Relaxed surfaces of Th2N4C (P-3m1)

Miller indices refer to the conventional cell with roughly a = 4.0 Å, c = 8.4 Å. A slab's termination, or an adsorbate's site, needn't be the most stable one. Unless it was free, the lattice is the bulk crystal's, which may come from another functional.

A (10-11) slab with H added as an adsorbate (C6HN24Th12, net moment 1 μB), relaxed in RPBE with the first 26 atoms held:
43
Lattice="8.0041 0 0 2.001 9.1771 0 0 0 23.7815" pbc="T T F"
N 2.001 6.904 6.74
N 6.003 6.904 6.74
N 2.001 1.477 7.135
N 6.003 1.477 7.135
C 2.001 2.689 7.408
C 6.003 2.689 7.408
Th 4.002 5.879 7.393
Th 8.004 5.879 7.393
N 2.001 3.897 7.717
N 6.003 3.897 7.717
Th 2.001 8.921 7.683
Th 6.003 8.921 7.683
N 4.002 7.971 8.482
N 8.004 7.971 8.482
N 4.002 5.361 9.716
N 8.004 5.361 9.716
N 4.002 0.122 10.314
N 8.004 0.122 10.314
Th 2.001 4.34 10.48
Th 6.003 4.34 10.48
C 4.002 1.316 10.641
C 8.004 1.316 10.641
Th 4.002 7.47 10.802
Th 8.004 7.47 10.802
N 4.002 2.51 10.968
N 8.004 2.51 10.968
N 2.033 6.463 11.561
N 5.97 6.462 11.565
N 2.11 3.859 12.853
N 5.893 3.856 12.856
Th 8.009 2.929 13.537
Th 3.997 2.809 13.619
N 3.997 7.863 13.619
N 8.009 7.864 13.641
Th 6.09 5.946 13.846
Th 1.916 5.951 13.845
C 4.001 9.083 13.869
C 8.008 9.088 13.888
N 2.006 1.131 14.084
N 6.003 1.131 14.1
N 8.006 4.874 14.598
N 4.002 4.851 14.82
H 3.996 4.918 15.851
